Relaxed surfaces of RbZn4As3 (P4/mmm)

Miller indices refer to the conventional cell with roughly a = 4.2 Å, c = 10.4 Å. A slab's termination, or an adsorbate's site, needn't be the most stable one. Unless it was free, the lattice is the bulk crystal's, which may come from another functional.

A (102) slab (9 As, 3 Rb and 12 Zn atoms), relaxed in r2SCAN:
24
Lattice="4.1469 0 0 0 13.3245 0 0 0 24.4343" pbc="T T F"
Zn 0 6.654 8.493
Zn 2.073 2.903 8.631
As 2.073 0.441 8.681
As 0 4.159 8.896
As 2.073 7.779 8.951
Rb 0 10.758 8.963
Zn 0 1.341 9.633
Zn 2.073 5.724 10.206
Zn 2.073 0.212 11.21
Zn 0 4.129 11.489
As 2.073 11.174 11.886
As 0 1.5 12.217
Rb 0 8.162 12.217
As 2.073 5.15 12.549
Zn 0 12.195 12.945
Zn 2.073 2.788 13.225
Zn 2.073 10.6 14.229
Zn 0 1.658 14.802
Rb 0 5.567 15.472
As 2.073 8.545 15.484
As 0 12.165 15.538
Zn 2.073 0.097 15.803
As 2.073 2.558 15.753
Zn 0 9.67 15.941

A (102) slab with H added as an adsorbate (18 As, 1 H, 6 Rb and 24 Zn atoms), relaxed in r2SCAN with the first 30 atoms held:
49
Lattice="8.2938 0 0 0 13.3245 0 0 0 24.4343" pbc="T T F"
Zn 0 6.654 7.243
Zn 4.147 6.654 7.243
As 2.073 0.441 7.431
As 6.22 0.441 7.431
Zn 2.073 2.903 7.381
Zn 6.22 2.903 7.381
As 0 4.159 7.646
As 4.147 4.159 7.646
As 2.073 7.779 7.701
As 6.22 7.779 7.701
Rb 0 10.758 7.713
Rb 4.147 10.758 7.713
Zn 0 1.341 8.383
Zn 4.147 1.341 8.383
Zn 2.073 5.724 8.956
Zn 6.22 5.724 8.956
Zn 2.073 0.212 9.96
Zn 6.22 0.212 9.96
Zn 0 4.129 10.239
Zn 4.147 4.129 10.239
As 2.073 11.174 10.636
As 6.22 11.174 10.636
As 0 1.5 10.967
As 4.147 1.5 10.967
Rb 0 8.162 10.967
Rb 4.147 8.162 10.967
As 2.073 5.15 11.299
As 6.22 5.15 11.299
Zn 0 12.195 11.695
Zn 4.147 12.195 11.695
Zn 2.073 2.793 12.016
Zn 6.22 2.778 12
Zn 2.075 10.664 13.017
Zn 6.222 10.733 13.053
Zn 0.086 1.4 13.604
Zn 4.059 1.399 13.604
Rb 4.149 5.545 14.246
Rb 8.292 5.545 14.245
As 2.075 8.55 14.202
As 6.222 8.569 14.183
As 0.059 12.177 14.24
As 4.09 12.175 14.239
Zn 6.221 0.029 14.535
As 6.219 2.462 14.455
As 2.073 2.576 14.482
Zn 0.001 9.66 14.694
Zn 4.149 9.658 14.695
Zn 2.074 0.243 15.43
H 2.075 13.211 16.927

A (102) slab with H added as an adsorbate (18 As, 1 H, 6 Rb and 24 Zn atoms), relaxed in r2SCAN with the first 30 atoms held:
49
Lattice="8.2938 0 0 0 13.3245 0 0 0 24.4343" pbc="T T F"
Zn 0 6.654 7.243
Zn 4.147 6.654 7.243
As 2.073 0.441 7.431
As 6.22 0.441 7.431
Zn 2.073 2.903 7.381
Zn 6.22 2.903 7.381
As 0 4.159 7.646
As 4.147 4.159 7.646
As 2.073 7.779 7.701
As 6.22 7.779 7.701
Rb 0 10.758 7.713
Rb 4.147 10.758 7.713
Zn 0 1.341 8.383
Zn 4.147 1.341 8.383
Zn 2.073 5.724 8.956
Zn 6.22 5.724 8.956
Zn 2.073 0.212 9.96
Zn 6.22 0.212 9.96
Zn 0 4.129 10.239
Zn 4.147 4.129 10.239
As 2.073 11.174 10.636
As 6.22 11.174 10.636
As 0 1.5 10.967
As 4.147 1.5 10.967
Rb 0 8.162 10.967
Rb 4.147 8.162 10.967
As 2.073 5.15 11.299
As 6.22 5.15 11.299
Zn 0 12.195 11.695
Zn 4.147 12.195 11.695
Zn 2.095 2.798 11.998
Zn 6.199 2.798 11.998
Zn 2.342 10.579 13.01
Zn 5.955 10.582 13.012
Zn 8.293 1.521 13.536
Zn 4.146 1.311 13.555
As 2.126 8.513 14.107
As 6.165 8.514 14.106
Rb 4.146 5.36 14.32
Rb 0 5.618 14.292
As 4.145 12.104 14.272
As 8.292 12.059 14.255
As 2.084 2.485 14.477
As 6.207 2.485 14.477
Zn 2.022 0.043 14.561
Zn 6.268 0.043 14.561
Zn 8.292 9.485 14.635
Zn 4.146 8.448 15.513
H 4.148 7.523 16.782

A (102) slab with H added as an adsorbate (18 As, 1 H, 6 Rb and 24 Zn atoms), relaxed in r2SCAN with the first 30 atoms held:
49
Lattice="8.2938 0 0 0 13.3245 0 0 0 24.4343" pbc="T T F"
Zn 0 6.654 7.243
Zn 4.147 6.654 7.243
As 2.073 0.441 7.431
As 6.22 0.441 7.431
Zn 2.073 2.903 7.381
Zn 6.22 2.903 7.381
As 0 4.159 7.646
As 4.147 4.159 7.646
As 2.073 7.779 7.701
As 6.22 7.779 7.701
Rb 0 10.758 7.713
Rb 4.147 10.758 7.713
Zn 0 1.341 8.383
Zn 4.147 1.341 8.383
Zn 2.073 5.724 8.956
Zn 6.22 5.724 8.956
Zn 2.073 0.212 9.96
Zn 6.22 0.212 9.96
Zn 0 4.129 10.239
Zn 4.147 4.129 10.239
As 2.073 11.174 10.636
As 6.22 11.174 10.636
As 0 1.5 10.967
As 4.147 1.5 10.967
Rb 0 8.162 10.967
Rb 4.147 8.162 10.967
As 2.073 5.15 11.299
As 6.22 5.15 11.299
Zn 0 12.195 11.695
Zn 4.147 12.195 11.695
Zn 2.075 2.751 11.948
Zn 6.218 2.759 11.936
Zn 6.223 10.789 13.028
Zn 2.073 10.91 13.148
Zn 0.001 1.608 13.505
Zn 4.145 1.6 13.509
As 6.218 8.423 13.955
Rb 4.166 5.399 14.192
Rb 8.274 5.4 14.192
As 4.152 12.103 14.349
As 8.288 12.097 14.35
Zn 6.223 0.016 14.503
As 2.073 2.444 14.499
As 6.22 2.454 14.482
As 2.074 8.542 14.483
Zn 4.279 9.66 14.5
Zn 8.16 9.652 14.505
Zn 2.07 0.012 14.581
H 2.083 9.141 15.889

A (102) slab with H added as an adsorbate (18 As, 1 H, 6 Rb and 24 Zn atoms), relaxed in r2SCAN with the first 30 atoms held:
49
Lattice="8.2938 0 0 0 13.3245 0 0 0 24.4343" pbc="T T F"
Zn 0 6.654 7.243
Zn 4.147 6.654 7.243
As 2.073 0.441 7.431
As 6.22 0.441 7.431
Zn 2.073 2.903 7.381
Zn 6.22 2.903 7.381
As 0 4.159 7.646
As 4.147 4.159 7.646
As 2.073 7.779 7.701
As 6.22 7.779 7.701
Rb 0 10.758 7.713
Rb 4.147 10.758 7.713
Zn 0 1.341 8.383
Zn 4.147 1.341 8.383
Zn 2.073 5.724 8.956
Zn 6.22 5.724 8.956
Zn 2.073 0.212 9.96
Zn 6.22 0.212 9.96
Zn 0 4.129 10.239
Zn 4.147 4.129 10.239
As 2.073 11.174 10.636
As 6.22 11.174 10.636
As 0 1.5 10.967
As 4.147 1.5 10.967
Rb 0 8.162 10.967
Rb 4.147 8.162 10.967
As 2.073 5.15 11.299
As 6.22 5.15 11.299
Zn 0 12.195 11.695
Zn 4.147 12.195 11.695
Zn 6.22 2.747 11.605
Zn 2.073 2.748 11.914
Zn 2.071 10.564 13.002
Zn 6.218 10.574 12.989
Zn 0.155 1.397 13.493
Zn 3.996 1.401 13.498
Rb 0.019 5.489 14.126
Rb 4.127 5.486 14.129
As 2.068 8.378 14.116
As 6.224 2.147 14.151
As 6.215 8.474 14.189
As 0.081 12.006 14.34
As 4.061 12.003 14.339
As 2.073 2.479 14.515
Zn 6.217 13.017 14.527
Zn 2.073 0.012 14.709
Zn 0.032 9.503 14.666
Zn 4.104 9.502 14.668
H 6.223 2.829 15.508

A (102) slab with H added as an adsorbate (18 As, 1 H, 6 Rb and 24 Zn atoms), relaxed in r2SCAN with the first 30 atoms held:
49
Lattice="8.2938 0 0 0 13.3245 0 0 0 24.4343" pbc="T T F"
Zn 0 6.654 7.243
Zn 4.147 6.654 7.243
As 2.073 0.441 7.431
As 6.22 0.441 7.431
Zn 2.073 2.903 7.381
Zn 6.22 2.903 7.381
As 0 4.159 7.646
As 4.147 4.159 7.646
As 2.073 7.779 7.701
As 6.22 7.779 7.701
Rb 0 10.758 7.713
Rb 4.147 10.758 7.713
Zn 0 1.341 8.383
Zn 4.147 1.341 8.383
Zn 2.073 5.724 8.956
Zn 6.22 5.724 8.956
Zn 2.073 0.212 9.96
Zn 6.22 0.212 9.96
Zn 0 4.129 10.239
Zn 4.147 4.129 10.239
As 2.073 11.174 10.636
As 6.22 11.174 10.636
As 0 1.5 10.967
As 4.147 1.5 10.967
Rb 0 8.162 10.967
Rb 4.147 8.162 10.967
As 2.073 5.15 11.299
As 6.22 5.15 11.299
Zn 0 12.195 11.695
Zn 4.147 12.195 11.695
Zn 2.057 2.797 11.996
Zn 6.238 2.796 11.996
Zn 1.868 10.557 13.001
Zn 6.421 10.557 13
Zn 0 1.366 13.55
Zn 4.146 1.517 13.539
Rb 8.292 5.531 14.232
As 1.988 8.51 14.159
As 6.303 8.511 14.16
As 0.001 12.132 14.244
Rb 4.145 5.605 14.251
As 4.147 12.079 14.255
As 2.06 2.505 14.48
As 6.233 2.504 14.48
Zn 2.113 0.06 14.579
Zn 6.181 0.059 14.578
Zn 4.145 9.487 14.618
Zn 8.29 9.422 15.47
H 0.005 9.894 16.943

A (102) slab (18 As, 6 Rb and 24 Zn atoms), relaxed in r2SCAN with the first 30 atoms held:
48
Lattice="8.2938 0 0 0 13.3245 0 0 0 24.4343" pbc="T T F"
Zn 0 6.654 7.243
Zn 4.147 6.654 7.243
As 2.073 0.441 7.431
As 6.22 0.441 7.431
Zn 2.073 2.903 7.381
Zn 6.22 2.903 7.381
As 0 4.159 7.646
As 4.147 4.159 7.646
As 2.073 7.779 7.701
As 6.22 7.779 7.701
Rb 0 10.758 7.713
Rb 4.147 10.758 7.713
Zn 0 1.341 8.383
Zn 4.147 1.341 8.383
Zn 2.073 5.724 8.956
Zn 6.22 5.724 8.956
Zn 2.073 0.212 9.96
Zn 6.22 0.212 9.96
Zn 0 4.129 10.239
Zn 4.147 4.129 10.239
As 2.073 11.174 10.636
As 6.22 11.174 10.636
As 0 1.5 10.967
As 4.147 1.5 10.967
Rb 0 8.162 10.967
Rb 4.147 8.162 10.967
As 2.073 5.15 11.299
As 6.22 5.15 11.299
Zn 0 12.195 11.695
Zn 4.147 12.195 11.695
Zn 2.073 2.789 11.974
Zn 6.22 2.79 11.974
Zn 2.075 10.587 12.966
Zn 6.222 10.588 12.968
Zn 0 1.649 13.548
Zn 4.146 1.649 13.548
Rb 4.149 5.562 14.216
Rb 8.292 5.562 14.216
As 2.075 8.541 14.222
As 6.222 8.54 14.222
As 0.001 12.165 14.285
As 4.148 12.163 14.285
Zn 6.221 0.092 14.548
As 2.073 2.556 14.498
As 6.219 2.554 14.496
Zn 2.074 0.093 14.556
Zn 0.001 9.673 14.679
Zn 4.149 9.671 14.679
